Relaxed structures from a DFT study of these cases:
- an In dangling bond (backed by two As and one O) with added Cl near the interface of HfO2 on In-terminated InAs(001)
- an In dangling bond (backed by two As and one O) near the interface of HfO2 on In-terminated InAs(001)

They can include metastable forms and reference structures, such as a clean host or a free molecule. Learned potentials proposed many of the starting structures, and made any amorphous part.

A periodic cell (As40HHf42In48O95, charge -1), relaxed in HSE06:
226
Lattice="12.2171 0 0 0 12.2171 0 -0.5656 0.4822 28.2393" pbc="T T T"
O 0.904 0.75 0.036
In 12.053 2.766 0.243
In 5.915 3.288 0.226
In 8.619 6.891 0.412
In 9.308 11.897 0.446
In 2.869 0.114 0.744
In 2.738 6.546 0.781
As 10.66 7.972 1.622
As 1.208 4.634 1.73
As 7.385 4.909 1.727
As 10.383 1.618 1.844
As 7.363 10.797 1.784
As 4.566 1.692 1.929
As 4.527 8.04 1.87
As 1.308 10.705 2.041
In 11.898 6.234 3.217
In 2.893 3.241 3.268
In 8.866 3.29 3.278
In 9.016 9.289 3.256
In 5.97 0.116 3.434
In 11.996 0.139 3.381
In 5.895 6.343 3.374
In 2.894 9.282 3.519
As 1.349 1.713 4.816
As 10.442 4.734 4.83
As 4.342 4.79 4.843
As 1.268 7.682 4.838
As 7.45 1.723 4.889
As 7.48 7.833 4.857
As 10.434 10.843 4.868
As 4.42 10.857 4.973
In 12.025 3.218 6.347
In 11.995 9.285 6.34
In 2.829 0.189 6.395
In 8.955 0.164 6.417
In 5.868 3.246 6.367
In 2.804 6.247 6.42
In 8.947 6.273 6.382
In 5.957 9.317 6.447
As 4.33 1.739 7.907
As 10.521 1.678 7.887
As 1.266 4.755 7.949
As 7.383 4.784 7.888
As 4.368 7.783 7.902
As 10.483 7.781 7.907
As 1.32 10.807 7.86
As 7.471 10.842 7.98
In 8.978 3.261 9.33
In 5.85 0.171 9.393
In 2.832 9.294 9.434
In 11.995 12.29 9.403
In 2.809 3.247 9.469
In 5.875 6.294 9.471
In 11.991 6.314 9.506
In 8.991 9.262 9.51
As 7.429 1.745 10.784
As 1.249 1.664 10.898
As 4.376 10.814 10.915
As 4.285 4.84 10.999
As 10.395 4.792 10.951
As 7.406 7.769 11.042
As 1.295 7.851 11.05
As 10.617 10.705 11.007
In 8.867 12.255 12.176
In 5.966 3.312 12.311
In 11.903 3.192 12.382
In 2.797 12.338 12.358
In 2.76 6.344 12.632
In 8.961 6.301 12.63
In 5.924 9.384 12.556
In -0.108 9.293 12.835
As 4.447 1.691 13.642
As 10.213 1.658 13.713
As 7.655 10.798 13.915
As 1.216 4.605 14.006
As 7.342 4.684 14.109
As 4.288 7.955 14.149
As 1.494 11.038 14.207
As 10.454 7.708 14.286
In 5.964 12.371 15.066
In 3.059 3.185 15.21
In 11.812 0.412 15.301
In 8.544 2.723 15.474
In 11.482 5.58 15.473
In 5.592 6.093 15.454
In 3.239 9.733 15.923
O 10.097 4.128 16.111
O 3.922 4.909 16.051
In 9.065 9.397 16.134
O 11.124 10.845 16.089
O 5.125 10.848 16.216
O 6.683 1.694 16.41
O 2.726 1.744 16.6
O -0.137 1.979 16.794
O 9.42 1.724 17.186
O 1.604 9.284 17.305
O 5.65 6.334 17.617
O 11.799 5.372 17.685
O 8.471 6.559 17.652
O 10.955 8.351 17.657
Hf -0.252 10.128 17.715
Hf 10.732 3.231 17.806
O 4.15 9.066 17.801
Hf 1.472 1.698 18.025
Hf 3.892 5.308 18.053
Hf 5.867 1.827 18.245
Hf 5.696 10.376 18.153
O 4.731 3.381 18.308
O 0.832 11.957 18.332
O 2.309 3.938 18.543
Hf 10.272 6.714 18.521
O 7.556 11.409 18.524
O 4.938 12.302 18.488
O 10.144 10.913 18.638
O 2.318 6.555 18.687
Hf 9.1 0.507 18.79
O 6.946 8.895 18.948
Hf 7.104 6.822 18.973
O 9.764 4.588 19.145
Hf 2.599 8.698 19.07
O 7.574 2.044 19.248
O 0.133 3.097 19.199
Hf 0.797 5.163 19.421
O 10.05 2.125 19.64
O 2.645 1.335 19.67
O 0.507 9.62 19.684
Hf 8.655 9.975 19.721
O 2.933 10.605 19.762
O 9.031 7.784 19.872
O 4.379 5.15 20.033
O 11.778 6.847 19.995
O 7.263 5.097 20.076
Hf 3.516 3.238 20.209
O 4.351 7.937 20.189
O 5.372 10.468 20.226
Hf 8.483 3.511 20.308
O 5.085 1.907 20.419
Hf 1.238 11.494 20.398
Hf 4.263 12.142 20.445
O 11.755 12.529 20.602
O 9.012 11.861 20.744
O 2.161 4.905 20.978
Hf 11.547 2.386 21.101
O 1.852 7.861 21.109
O 10.232 9.543 21.24
Hf -0.039 8.425 21.26
O -0.275 4.537 21.397
Hf 3.473 6.523 21.402
O 6.886 7.325 21.473
Hf 5.621 8.922 21.497
O 7.681 9.777 21.697
O 1.222 2.525 21.849
O 2.664 12.188 21.812
O 5.814 12.357 21.904
O 6.981 3.307 22.019
O 9.731 3.255 21.978
Hf 8.886 7.971 22.01
O 8.89 5.874 22.051
Hf 10.58 11.52 22.082
O 0.406 10.45 22.178
O 3.74 2.913 22.258
Hf 6.914 5.325 22.316
O 5.009 5.626 22.508
Hf 5.523 1.976 22.582
O 11.164 1.183 22.705
O 10.868 7.464 22.656
Hf 10.572 5.106 22.805
O 4.237 8.069 22.78
Hf 1.43 4.469 22.867
Hf 2.338 1.461 23.214
O 5.589 10.119 23.232
Hf 7.158 11.419 23.158
O 2.738 5.896 23.296
O 9.04 12.253 23.427
O 0.095 5.631 23.825
Hf 9.835 1.954 23.985
O 8.614 8.076 23.975
O 4.1 1.066 24.091
O 6.714 1.081 24.077
O 11.081 3.526 24.132
O 10.85 10.632 24.053
O 1.027 0.434 24.343
O 1.9 3.174 24.313
O 6.88 5.362 24.334
Hf 4.526 6.168 24.413
Hf 0.728 10.604 24.374
Hf 4.271 9.268 24.557
O 9.841 5.756 24.678
O 0.39 8.602 24.708
O 2.752 10.595 24.709
Hf 10.598 7.845 24.799
O 8.387 3.036 24.892
O 7.753 10.545 24.966
O 5.764 7.833 25.062
O 3.193 7.666 25.261
O 4.138 4.564 25.403
O 10.644 0.958 25.524
Hf 11.591 4.825 25.71
Hf 7.488 8.589 25.722
Hf 9.611 11.215 25.651
Hf 7.007 1.834 25.946
Hf 8.262 4.886 25.874
O 9.701 9.144 26.039
Hf 3.912 12.263 25.994
Hf 1.353 7.386 26.11
O 5.037 10.442 26.064
O 1.38 5.356 26.181
O 11.541 6.833 26.241
Hf 0.355 1.019 26.287
Hf 2.551 3.689 26.278
O 0.24 11.129 26.326
O 2.435 1.461 26.476
O 8.229 0.507 26.649
O 0.274 3.14 26.57
O 8.099 6.764 26.622
O 5.292 1.252 26.68
O 6.908 3.65 26.966
O 10.041 4.354 26.959
H 2.881 6.729 27.43
O 6.925 8.905 27.662
O 10.092 11.185 27.667
O 1 8.461 27.756
O 3.506 11.509 27.859
O 3.409 4.067 27.968
In -0.392 10.044 28.182
In 5.183 10.119 28.216

A periodic cell (As40H2Hf42In48O95), relaxed in r2SCAN:
227
Lattice="12.2171 0 0 0 12.2171 0 -0.5656 0.4822 28.2393" pbc="T T T"
O 0.862 0.719 0.029
In 5.928 3.269 0.246
In 12.006 2.717 0.255
In 8.626 6.888 0.406
In 9.24 11.856 0.455
In 3.149 5.788 0.607
In 2.825 0.08 0.745
As 10.672 7.97 1.603
As 1.184 4.522 1.744
As 7.421 4.886 1.733
As 4.486 7.785 1.754
As 7.314 10.72 1.779
As 10.345 1.557 1.853
As 4.54 1.675 1.899
As 1.294 10.647 2.036
In 11.931 6.238 3.178
In 2.866 3.17 3.32
In 8.878 3.256 3.285
In 9.019 9.257 3.254
In 5.968 0.086 3.402
In 11.996 0.093 3.373
In 5.944 6.333 3.389
In 2.904 9.124 3.389
As 10.483 4.71 4.804
As 4.363 4.754 4.837
As 1.283 7.638 4.838
As 1.345 1.639 4.851
As 7.442 1.688 4.883
As 7.519 7.8 4.888
As 4.405 10.762 4.877
As 10.44 10.809 4.879
In 12.04 3.198 6.347
In 12.021 9.255 6.333
In 8.958 0.14 6.411
In 5.873 3.211 6.37
In 2.827 6.207 6.417
In 8.987 6.22 6.386
In 5.962 9.303 6.418
In 2.865 12.311 6.366
As 4.339 1.679 7.898
As 10.531 1.658 7.889
As 7.404 4.74 7.9
As 4.389 7.762 7.896
As 10.508 7.751 7.909
As 1.356 10.759 7.879
As 1.283 4.728 7.962
As 7.474 10.816 7.978
In 8.996 3.225 9.355
In -0.183 12.283 9.38
In 5.869 12.361 9.401
In 2.831 3.207 9.458
In 5.889 6.267 9.459
In 12.015 6.299 9.511
In 9.006 9.238 9.49
In 2.887 9.269 9.458
As 7.454 1.697 10.819
As 1.273 1.643 10.912
As 4.305 4.808 11
As 10.413 4.783 10.97
As 7.414 7.759 11.038
As 10.649 10.688 10.981
As 4.425 10.793 10.971
As 1.34 7.821 11.065
In 8.949 12.242 12.195
In 5.991 3.297 12.321
In 11.929 3.182 12.389
In 2.835 12.339 12.382
In 8.924 6.265 12.616
In 5.967 9.339 12.61
In 2.8 6.314 12.655
In -0.016 9.351 12.778
As 4.497 1.669 13.678
As 10.22 1.683 13.736
As 1.242 4.578 14.028
As 7.738 10.784 13.957
As 7.338 4.687 14.136
As 10.573 7.658 14.182
As 4.294 7.956 14.181
As 1.512 11.067 14.251
In 6.019 12.36 15.12
In 3.098 3.167 15.248
In 11.819 0.444 15.324
In 8.531 2.73 15.506
In 11.527 5.548 15.52
In 5.602 6.106 15.493
In 9.429 9.42 15.763
In 3.236 9.739 15.95
O 11.073 10.81 16.049
O 10.075 4.147 16.137
O 3.915 4.923 16.065
O 5.156 10.827 16.228
O 6.694 1.71 16.445
O 2.74 1.717 16.631
O -0.136 2.024 16.791
H 8.192 9.346 16.963
O 9.434 1.712 17.193
O 1.568 9.275 17.317
O 5.619 6.361 17.646
O 10.887 8.379 17.569
O 11.791 5.388 17.695
O 8.433 6.559 17.657
Hf -0.259 10.139 17.746
Hf 10.714 3.243 17.837
O 4.128 9.08 17.819
Hf 1.458 1.711 18.036
Hf 3.865 5.325 18.069
Hf 5.68 10.391 18.184
Hf 5.844 1.844 18.275
O 4.703 3.394 18.303
O 0.791 11.963 18.293
Hf 10.239 6.739 18.505
O 7.531 11.421 18.527
O 4.905 12.317 18.495
O 2.282 3.948 18.552
O 10.121 10.917 18.621
O 2.292 6.569 18.702
Hf 9.081 0.518 18.808
Hf 7.076 6.827 19
O 6.9 8.906 19.018
Hf 2.575 8.705 19.091
O 0.115 3.112 19.216
O 9.752 4.62 19.158
O 7.557 2.058 19.27
Hf 0.768 5.187 19.448
O 2.597 1.328 19.696
O 10.029 2.149 19.653
O 0.464 9.638 19.684
Hf 8.638 9.982 19.726
O 2.897 10.625 19.762
O 9.022 7.801 19.861
O 4.365 5.153 20.047
O 11.759 6.895 19.973
O 7.23 5.095 20.076
Hf 3.482 3.257 20.229
O 4.334 7.942 20.182
O 5.333 10.491 20.246
Hf 8.469 3.531 20.329
O 5.054 1.93 20.423
Hf 1.218 11.525 20.418
Hf 4.236 12.162 20.463
O 11.73 12.558 20.571
O 8.991 11.872 20.746
O 2.142 4.931 20.994
Hf 11.537 2.404 21.116
O 1.838 7.884 21.121
O 10.222 9.557 21.241
Hf -0.06 8.441 21.282
O -0.291 4.575 21.396
Hf 3.462 6.54 21.413
O 6.877 7.325 21.47
Hf 5.616 8.932 21.491
O 7.673 9.79 21.696
O 2.647 12.204 21.841
O 1.218 2.558 21.861
O 5.802 12.382 21.902
O 6.976 3.314 22.036
O 9.727 3.262 21.999
O 8.877 5.869 22.041
Hf 8.873 7.976 22.012
Hf 10.562 11.542 22.085
O 0.397 10.489 22.167
O 3.731 2.947 22.278
Hf 6.9 5.332 22.339
O 4.993 5.636 22.519
Hf 5.512 1.996 22.599
O 10.85 7.455 22.646
O 11.186 1.19 22.715
Hf 10.563 5.127 22.82
O 4.232 8.083 22.769
Hf 1.413 4.5 22.892
Hf 2.334 1.49 23.23
O 5.58 10.138 23.223
Hf 7.152 11.437 23.153
O 2.73 5.908 23.316
O 9.024 12.302 23.404
O 0.092 5.666 23.855
Hf 9.83 1.984 23.977
O 8.593 8.079 23.97
O 10.827 10.667 24.032
O 4.09 1.095 24.112
O 6.691 1.087 24.091
O 11.104 3.542 24.138
O 6.856 5.377 24.349
O 1.031 0.474 24.355
O 1.906 3.218 24.358
Hf 4.516 6.191 24.428
Hf 0.713 10.627 24.372
Hf 4.251 9.297 24.548
O 9.825 5.761 24.684
O 0.359 8.623 24.654
O 2.735 10.626 24.715
Hf 10.585 7.854 24.804
O 8.376 3.055 24.885
O 7.757 10.566 24.954
O 5.75 7.849 25.062
O 3.173 7.697 25.213
O 4.131 4.578 25.446
O 10.624 0.998 25.531
Hf 11.585 4.844 25.738
Hf 7.47 8.617 25.718
Hf 9.615 11.24 25.657
Hf 7.001 1.849 25.947
Hf 8.253 4.901 25.885
O 9.701 9.164 26.031
Hf 3.916 12.284 26.017
Hf 1.326 7.46 26.12
O 5.039 10.461 26.058
Hf 0.336 1.049 26.275
Hf 2.538 3.716 26.296
O 1.375 5.375 26.266
O 11.519 6.853 26.254
O 0.167 11.172 26.284
O 2.444 1.515 26.529
O 8.209 0.511 26.645
O 0.266 3.154 26.585
O 8.099 6.786 26.603
O 5.278 1.3 26.712
O 6.897 3.67 26.968
O 10.024 4.358 26.969
H 2.934 6.999 27.302
O 0.994 8.615 27.612
O 6.922 8.908 27.658
O 10.061 11.187 27.671
O 3.485 11.495 27.854
O 3.394 4.352 28.043
In -0.409 10.044 28.142
In 5.112 10.029 28.215

A periodic cell (As40ClHHf42In48O95), relaxed in r2SCAN:
227
Lattice="12.2171 0 0 0 12.2171 0 -0.5656 0.4822 28.2393" pbc="T T T"
O 0.869 0.737 0.044
In 5.901 3.265 0.22
In 12.041 2.76 0.251
In 8.626 6.888 0.416
In 9.299 11.907 0.446
In 2.87 0.121 0.712
In 2.77 6.529 0.758
As 10.677 7.971 1.608
As 1.217 4.636 1.711
As 7.38 4.904 1.712
As 7.363 10.791 1.78
As 10.372 1.621 1.854
As 4.57 1.678 1.929
As 4.54 8.037 1.863
As 1.319 10.698 2.021
In 11.919 6.236 3.206
In 9.038 9.298 3.245
In 2.904 3.25 3.251
In 8.863 3.303 3.274
In 5.987 0.114 3.434
In 12.014 0.139 3.362
In 5.909 6.347 3.368
In 2.907 9.287 3.505
As 1.365 1.718 4.806
As 10.454 4.744 4.824
As 4.356 4.793 4.844
As 1.284 7.689 4.836
As 7.46 1.732 4.894
As 7.501 7.837 4.851
As 10.458 10.849 4.871
As 4.433 10.86 4.972
In 12.045 3.231 6.329
In 12.027 9.298 6.341
In 2.852 0.203 6.386
In 8.973 0.173 6.409
In 5.883 3.256 6.371
In 2.82 6.257 6.417
In 8.963 6.278 6.379
In 5.984 9.328 6.435
As 4.349 1.745 7.92
As 10.545 1.692 7.879
As 7.402 4.791 7.905
As 4.398 7.794 7.897
As 10.495 7.8 7.901
As 1.371 10.81 7.875
As 1.28 4.764 7.951
As 7.484 10.859 7.985
In 9.003 3.26 9.33
In 5.868 0.181 9.408
In -0.178 12.318 9.376
In 2.832 3.264 9.467
In 5.886 6.307 9.476
In 12.003 6.336 9.486
In 2.914 9.321 9.451
In 9.002 9.275 9.499
As 7.45 1.755 10.807
As 1.28 1.675 10.904
As 10.416 4.81 10.949
As 4.301 4.851 11.012
As 1.351 7.853 11.021
As 10.64 10.736 10.976
As 4.454 10.82 10.995
As 7.412 7.8 11.056
In 8.958 12.321 12.18
In 6 3.352 12.331
In 11.941 3.221 12.372
In 2.836 12.368 12.376
In 8.901 6.256 12.598
In 2.789 6.36 12.648
In 0.009 9.389 12.718
In 5.991 9.368 12.673
As 4.512 1.693 13.656
As 10.217 1.751 13.729
As 1.263 4.593 14.017
As 7.788 10.873 13.982
As 10.651 7.6 14.089
As 7.319 4.736 14.169
As 4.256 7.986 14.18
As 1.486 11.094 14.23
In 5.97 12.371 15.141
In 3.131 3.193 15.237
In 11.812 0.483 15.293
In 8.5 2.743 15.51
In 11.537 5.506 15.517
In 5.614 6.211 15.547
In 9.557 9.393 15.624
In 3.179 9.763 15.948
O 10.059 4.142 16.145
O 3.928 4.948 16.065
O 11.061 10.86 16.051
O 4.983 10.935 16.246
O 6.677 1.725 16.448
Cl 7.176 8.756 16.371
O 2.708 1.738 16.599
O -0.158 2.027 16.784
O 9.407 1.695 17.192
O 1.515 9.254 17.314
O 10.683 8.432 17.462
O 11.768 5.401 17.688
O 5.599 6.325 17.707
O 8.419 6.421 17.735
Hf 10.683 3.225 17.843
O 4.105 9.049 17.799
Hf -0.285 10.179 17.757
Hf 1.445 1.727 18.018
Hf 3.845 5.296 18.073
Hf 5.685 10.329 18.145
Hf 5.826 1.837 18.279
O 4.657 3.366 18.299
O 0.751 11.955 18.27
Hf 10.214 6.742 18.487
O 7.552 11.325 18.491
O 4.948 12.291 18.493
O 2.246 3.92 18.553
O 10.108 10.891 18.64
O 2.267 6.545 18.691
Hf 9.064 0.483 18.798
Hf 7.059 6.788 19.052
Hf 2.561 8.676 19.078
O 0.086 3.097 19.205
O 9.758 4.584 19.192
O 6.848 8.868 19.242
O 7.542 2.012 19.281
Hf 0.742 5.177 19.446
O 2.581 1.283 19.663
O 10.016 2.105 19.652
O 0.427 9.626 19.675
O 2.872 10.602 19.731
Hf 8.613 9.962 19.79
O 11.747 6.899 19.945
O 9.033 7.787 19.876
O 4.34 5.115 20.056
O 7.214 5.054 20.109
Hf 3.441 3.232 20.242
O 4.313 7.914 20.172
O 5.309 10.478 20.216
Hf 8.461 3.49 20.34
O 5.025 1.917 20.423
Hf 1.215 11.513 20.412
Hf 4.23 12.14 20.438
O 11.716 12.527 20.575
O 8.971 11.857 20.758
O 2.12 4.932 20.99
Hf 11.528 2.38 21.105
O 1.827 7.869 21.113
Hf -0.068 8.429 21.277
O 10.217 9.545 21.269
O -0.302 4.554 21.391
Hf 3.461 6.521 21.418
Hf 5.633 8.914 21.445
O 6.881 7.286 21.507
O 7.682 9.77 21.74
O 1.233 2.535 21.803
O 2.639 12.179 21.822
O 5.803 12.361 21.885
O 9.723 3.229 22
O 6.974 3.276 22.049
Hf 8.872 7.941 22.035
O 8.875 5.842 22.056
Hf 10.562 11.52 22.096
O 0.402 10.462 22.169
O 3.716 2.936 22.282
Hf 6.898 5.295 22.357
O 4.991 5.596 22.517
Hf 5.493 1.969 22.592
O 11.194 1.173 22.718
O 10.856 7.437 22.651
Hf 10.561 5.098 22.819
O 4.246 8.057 22.756
Hf 1.415 4.48 22.887
Hf 2.309 1.464 23.216
O 5.574 10.12 23.197
Hf 7.141 11.42 23.156
O 2.726 5.893 23.321
O 9.03 12.27 23.42
O 0.086 5.647 23.841
Hf 9.834 1.954 23.985
O 8.609 8.054 23.991
O 10.842 10.639 24.049
O 4.073 1.062 24.085
O 6.684 1.069 24.085
O 11.1 3.518 24.134
O 1.873 3.166 24.319
O 1.021 0.43 24.354
O 6.849 5.355 24.367
Hf 4.531 6.15 24.428
Hf 0.728 10.598 24.375
Hf 4.273 9.262 24.527
O 9.831 5.743 24.69
O 0.384 8.591 24.692
O 2.747 10.583 24.7
Hf 10.597 7.83 24.816
O 8.384 3.038 24.884
O 7.754 10.538 24.955
O 5.763 7.828 25.059
O 3.196 7.662 25.244
O 4.136 4.539 25.415
O 10.635 0.959 25.532
Hf 11.592 4.817 25.723
Hf 7.475 8.591 25.724
Hf 9.606 11.213 25.655
Hf 6.998 1.833 25.943
Hf 8.261 4.88 25.898
O 9.716 9.145 26.046
O 5.055 10.445 26.032
Hf 3.913 12.251 25.983
Hf 1.362 7.379 26.096
O 1.383 5.348 26.184
Hf 0.338 1.009 26.297
Hf 2.541 3.671 26.291
O 11.536 6.827 26.262
O 0.229 11.114 26.324
O 2.427 1.444 26.509
O 8.213 0.496 26.638
O 0.273 3.132 26.574
O 8.102 6.767 26.617
O 5.274 1.266 26.68
O 6.911 3.646 26.973
O 10.034 4.344 26.972
H 2.911 6.726 27.405
O 1.028 8.461 27.737
O 6.93 8.912 27.663
O 10.087 11.191 27.667
O 3.505 11.486 27.842
O 3.379 4.074 27.987
In -0.401 10.02 28.169
In 5.18 10.113 28.203

A periodic cell (As40ClHHf42In48O95), relaxed in HSE06:
227
Lattice="12.2171 0 0 0 12.2171 0 -0.5656 0.4822 28.2393" pbc="T T T"
O 0.903 0.742 0.046
In 5.907 3.289 0.234
In 12.061 2.759 0.26
In 8.618 6.891 0.418
In 9.311 11.891 0.451
In 2.875 0.111 0.742
In 2.75 6.542 0.771
As 10.664 7.97 1.624
As 1.22 4.636 1.734
As 7.386 4.907 1.731
As 7.367 10.789 1.786
As 10.386 1.612 1.852
As 4.569 1.69 1.932
As 4.533 8.037 1.869
As 1.316 10.702 2.044
In 11.909 6.236 3.216
In 2.904 3.246 3.27
In 8.873 3.292 3.276
In 9.029 9.293 3.259
In 5.983 0.119 3.43
In 12.009 0.14 3.381
In 5.901 6.346 3.373
In 2.907 9.283 3.515
As 1.364 1.715 4.819
As 10.453 4.738 4.829
As 1.282 7.686 4.841
As 7.462 1.726 4.893
As 4.357 4.791 4.853
As 7.493 7.832 4.858
As 10.455 10.844 4.879
As 4.435 10.861 4.971
In 12.042 3.228 6.336
In 12.027 9.295 6.345
In 2.855 0.198 6.389
In 8.971 0.169 6.412
In 5.887 3.251 6.371
In 2.819 6.255 6.419
In 8.959 6.273 6.379
In 5.979 9.326 6.436
As 4.353 1.74 7.918
As 10.541 1.688 7.881
As 7.403 4.785 7.904
As 4.396 7.791 7.898
As 10.494 7.793 7.899
As 1.37 10.809 7.874
As 1.282 4.759 7.951
As 7.482 10.853 7.982
In 9.001 3.256 9.331
In 5.869 0.175 9.406
In 2.913 9.32 9.446
In -0.178 12.315 9.374
In 2.834 3.258 9.463
In 5.886 6.3 9.47
In 12.001 6.327 9.482
In 9.002 9.271 9.492
As 7.45 1.747 10.802
As 1.283 1.67 10.899
As 10.417 4.802 10.946
As 4.305 4.844 11.007
As 1.352 7.847 11.009
As 7.415 7.791 11.045
As 10.637 10.732 10.968
As 4.451 10.816 10.99
In 8.957 12.316 12.173
In 5.994 3.335 12.323
In 11.943 3.214 12.363
In 2.834 12.361 12.371
In 8.901 6.249 12.59
In 2.798 6.365 12.633
In 0.007 9.378 12.7
In 5.993 9.359 12.654
As 4.507 1.684 13.652
As 10.225 1.738 13.721
As 1.266 4.6 13.994
As 7.779 10.868 13.963
As 10.652 7.593 14.078
As 7.32 4.719 14.153
As 4.271 7.978 14.172
As 1.484 11.075 14.215
In 5.967 12.363 15.136
In 3.122 3.194 15.217
In 11.815 0.466 15.28
In 8.513 2.74 15.497
In 11.546 5.503 15.504
In 5.611 6.184 15.532
In 9.561 9.399 15.594
In 3.186 9.754 15.941
O 11.059 10.852 16.043
O 10.081 4.134 16.12
O 3.932 4.932 16.055
O 4.981 10.934 16.241
O 6.672 1.71 16.437
Cl 7.203 8.779 16.361
O 2.675 1.757 16.576
O -0.174 1.987 16.788
O 9.39 1.714 17.191
O 1.522 9.265 17.307
O 10.697 8.429 17.458
O 11.769 5.405 17.675
O 5.609 6.314 17.687
O 8.426 6.43 17.729
Hf 10.684 3.224 17.83
O 4.104 9.054 17.791
Hf -0.289 10.169 17.751
Hf 1.439 1.721 18.014
Hf 3.851 5.292 18.063
Hf 5.684 10.33 18.144
Hf 5.831 1.831 18.272
O 4.664 3.362 18.303
O 0.754 11.949 18.285
O 2.254 3.923 18.549
Hf 10.22 6.743 18.479
O 7.553 11.325 18.494
O 4.952 12.288 18.491
O 10.104 10.891 18.627
O 2.274 6.543 18.676
Hf 9.063 0.485 18.793
Hf 7.066 6.791 19.04
Hf 2.564 8.679 19.072
O 0.087 3.099 19.193
O 9.756 4.576 19.171
O 6.847 8.867 19.232
O 7.545 2.011 19.271
Hf 0.753 5.177 19.435
O 10.018 2.103 19.643
O 2.591 1.297 19.652
O 0.429 9.62 19.668
O 2.873 10.6 19.737
Hf 8.612 9.965 19.786
O 11.745 6.889 19.938
O 9.03 7.789 19.869
O 4.338 5.124 20.044
O 7.225 5.061 20.105
Hf 3.459 3.231 20.226
O 4.306 7.922 20.173
O 5.31 10.478 20.213
Hf 8.462 3.491 20.328
O 5.034 1.906 20.416
Hf 1.21 11.503 20.408
Hf 4.229 12.139 20.435
O 11.722 12.527 20.588
O 8.984 11.852 20.743
O 2.123 4.92 20.98
Hf 11.524 2.38 21.101
O 1.819 7.861 21.096
Hf -0.073 8.426 21.268
O 10.211 9.539 21.264
O -0.3 4.548 21.392
Hf 3.458 6.52 21.412
Hf 5.63 8.914 21.443
O 6.88 7.289 21.502
O 7.678 9.77 21.736
O 1.212 2.529 21.825
O 2.631 12.184 21.809
O 5.794 12.356 21.895
O 9.72 3.237 21.985
O 6.969 3.278 22.037
Hf 8.868 7.94 22.029
O 8.873 5.847 22.058
Hf 10.559 11.516 22.096
O 0.39 10.449 22.165
O 3.712 2.911 22.265
Hf 6.896 5.296 22.35
O 4.989 5.595 22.512
Hf 5.494 1.962 22.591
O 11.163 1.175 22.708
O 10.854 7.44 22.65
Hf 10.556 5.091 22.817
O 4.244 8.05 22.756
Hf 1.411 4.472 22.874
Hf 2.311 1.461 23.216
O 5.569 10.109 23.199
Hf 7.128 11.414 23.174
O 2.719 5.894 23.3
O 9.021 12.252 23.422
O 0.078 5.627 23.835
Hf 9.828 1.943 23.994
O 8.608 8.055 23.986
O 4.073 1.058 24.083
O 6.686 1.069 24.087
O 11.075 3.515 24.136
O 10.842 10.637 24.056
O 1.872 3.167 24.314
O 1.013 0.427 24.351
O 6.858 5.347 24.358
Hf 4.516 6.157 24.416
Hf 0.72 10.598 24.384
Hf 4.265 9.257 24.531
O 9.829 5.742 24.689
O 0.375 8.593 24.705
O 2.742 10.582 24.696
Hf 10.591 7.828 24.81
O 8.379 3.024 24.899
O 7.741 10.532 24.968
O 5.753 7.826 25.058
O 3.183 7.659 25.245
O 4.123 4.55 25.4
O 10.635 0.945 25.53
Hf 11.582 4.814 25.72
Hf 7.474 8.576 25.726
Hf 9.599 11.203 25.659
Hf 8.257 4.872 25.895
Hf 6.997 1.822 25.955
O 9.695 9.135 26.04
O 5.027 10.431 26.048
Hf 3.9 12.247 25.988
Hf 1.35 7.377 26.105
O 1.373 5.347 26.186
Hf 0.346 1.011 26.298
Hf 2.543 3.678 26.283
O 11.534 6.823 26.25
O 0.244 11.118 26.333
O 2.425 1.451 26.48
O 0.264 3.131 26.581
O 8.089 6.755 26.63
O 8.219 0.491 26.654
O 5.278 1.238 26.673
O 6.902 3.634 26.979
O 10.031 4.346 26.969
H 2.891 6.724 27.42
O 6.919 8.9 27.664
O 10.094 11.176 27.67
O 1.003 8.453 27.752
O 3.505 11.499 27.857
O 3.402 4.065 27.97
In -0.387 10.034 28.188
In 5.18 10.115 28.207
